Relaxed surfaces of LaNb8O14 (Pbam)

Miller indices refer to the conventional cell with roughly a = 9.3 Å, b = 10.4 Å, c = 6.0 Å. A slab's termination, or an adsorbate's site, needn't be the most stable one. Unless it was free, the lattice is the bulk crystal's, which may come from another functional.

A (110) slab (4 La, 32 Nb and 56 O atoms), relaxed in HSE06+D4 with the first 70 atoms held:
92
Lattice="5.9779 0 0 0 13.7852 0 0 0 29.3299" pbc="T T F"
O 2.989 5.248 5.782
La 0 4.17 6.907
O 2.989 8.266 6.986
O 0 8.635 7.137
Nb 2.989 6.397 7.152
O 1.313 2.485 7.6
O 4.665 2.485 7.6
Nb 0 0.92 8.071
O 1.374 6.283 8.131
O 4.604 6.283 8.131
O 1.528 13.297 8.272
O 4.449 13.297 8.272
Nb 1.341 8.547 8.538
Nb 4.637 8.547 8.538
Nb 2.989 11.927 8.607
O 1.564 10.556 8.77
O 4.414 10.556 8.77
O 0 4.225 9.225
O 2.989 4.237 9.626
Nb 1.379 2.779 9.655
Nb 4.599 2.779 9.655
Nb 0 6.324 9.69
O 2.989 1.424 9.992
O 2.989 8.317 9.992
Nb 1.379 0.07 10.33
Nb 4.599 0.07 10.33
Nb 0 10.31 10.295
O 2.989 12.397 10.358
O 0 12.427 10.844
O 1.439 6.054 11.247
O 4.539 6.054 11.247
Nb 1.379 8.141 11.377
Nb 4.599 8.141 11.377
Nb 2.989 4.707 11.503
O 1.462 3.404 11.701
O 4.515 3.404 11.701
O 1.462 10.246 11.758
O 4.515 10.246 11.758
Nb 0 1.959 11.936
O 1.439 0.444 12.387
O 4.539 0.444 12.387
O 2.989 8.283 12.829
O 0 7.798 12.856
Nb 2.989 10.202 13.075
La 0 5.275 13.415
O 2.989 5.275 13.415
La 0 12.168 13.415
O 2.989 12.168 13.415
Nb 2.989 0.348 13.755
O 2.989 2.267 14.001
O 0 2.752 13.974
O 1.439 10.106 14.443
O 4.539 10.106 14.443
Nb 0 8.591 14.894
O 1.462 0.304 15.072
O 4.515 0.304 15.072
O 1.462 7.146 15.129
O 4.515 7.146 15.129
Nb 2.989 5.843 15.327
Nb 1.379 2.409 15.453
Nb 4.599 2.409 15.453
O 1.439 4.496 15.583
O 4.539 4.496 15.583
O 0 11.908 15.986
Nb 0 0.24 16.535
Nb 1.379 10.48 16.5
Nb 4.599 10.48 16.5
O 2.989 11.938 16.471
O 2.989 2.233 16.837
O 2.989 9.126 16.837
Nb 0 4.249 17.107
O 2.989 6.214 17.222
Nb 1.39 7.76 17.247
Nb 4.588 7.76 17.247
O 0 6.319 17.374
O 1.421 13.776 18.04
O 4.557 13.776 18.04
Nb 1.386 2.081 18.247
Nb 4.592 2.081 18.247
Nb 2.989 12.312 18.431
O 1.41 11.179 18.59
O 4.568 11.179 18.59
O 1.286 4.195 18.663
O 4.692 4.195 18.663
Nb 0 9.487 18.788
O 1.422 8.243 19.104
O 4.556 8.243 19.104
Nb 2.989 4.121 19.438
O 0 1.592 19.654
O 2.989 2.326 19.841
La 0 13.087 19.781
O 2.989 12.947 20.132

A (110) slab with H added as an adsorbate (1 H, 4 La, 32 Nb and 56 O atoms), relaxed in HSE06+D4 with the first 70 atoms held:
93
Lattice="5.9779 0 0 0 13.7852 0 0 0 29.3299" pbc="T T F"
O 2.989 5.248 5.782
La 0 4.17 6.907
O 2.989 8.266 6.986
O 0 8.635 7.137
Nb 2.989 6.397 7.152
O 1.313 2.485 7.6
O 4.665 2.485 7.6
Nb 0 0.92 8.071
O 1.374 6.283 8.131
O 4.604 6.283 8.131
O 1.528 13.297 8.272
O 4.449 13.297 8.272
Nb 1.341 8.547 8.538
Nb 4.637 8.547 8.538
Nb 2.989 11.927 8.607
O 1.564 10.556 8.77
O 4.414 10.556 8.77
O 0 4.225 9.225
O 2.989 4.237 9.626
Nb 1.379 2.779 9.655
Nb 4.599 2.779 9.655
Nb 0 6.324 9.69
O 2.989 1.424 9.992
O 2.989 8.317 9.992
Nb 1.379 0.07 10.33
Nb 4.599 0.07 10.33
Nb 0 10.31 10.295
O 2.989 12.397 10.358
O 0 12.427 10.844
O 1.439 6.054 11.247
O 4.539 6.054 11.247
Nb 1.379 8.141 11.377
Nb 4.599 8.141 11.377
Nb 2.989 4.707 11.503
O 1.462 3.404 11.701
O 4.515 3.404 11.701
O 1.462 10.246 11.758
O 4.515 10.246 11.758
Nb 0 1.959 11.936
O 1.439 0.444 12.387
O 4.539 0.444 12.387
O 2.989 8.283 12.829
O 0 7.798 12.856
Nb 2.989 10.202 13.075
La 0 5.275 13.415
O 2.989 5.275 13.415
La 0 12.168 13.415
O 2.989 12.168 13.415
Nb 2.989 0.348 13.755
O 2.989 2.267 14.001
O 0 2.752 13.974
O 1.439 10.106 14.443
O 4.539 10.106 14.443
Nb 0 8.591 14.894
O 1.462 0.304 15.072
O 4.515 0.304 15.072
O 1.462 7.146 15.129
O 4.515 7.146 15.129
Nb 2.989 5.843 15.327
Nb 1.379 2.409 15.453
Nb 4.599 2.409 15.453
O 1.439 4.496 15.583
O 4.539 4.496 15.583
O 0 11.908 15.986
Nb 0 0.24 16.535
Nb 1.379 10.48 16.5
Nb 4.599 10.48 16.5
O 2.989 11.938 16.471
O 2.989 2.233 16.837
O 2.989 9.126 16.837
Nb 0 4.246 17.011
Nb 1.392 7.75 17.256
Nb 4.586 7.75 17.256
O 2.989 6.059 17.407
O 0 6.318 17.374
O 1.435 0.005 18.051
O 4.543 0.005 18.051
Nb 1.354 2.108 18.22
Nb 4.624 2.108 18.22
Nb 2.989 12.342 18.427
O 1.294 4.214 18.53
O 4.684 4.214 18.53
O 1.409 11.182 18.588
O 4.569 11.182 18.588
Nb 0 9.491 18.772
O 1.415 8.238 19.114
O 4.563 8.238 19.114
Nb 2.989 4.619 19.152
O 0 1.619 19.648
O 2.989 2.804 19.602
La 0 13.095 19.764
O 2.989 12.978 20.133
H 2.989 5.434 20.713
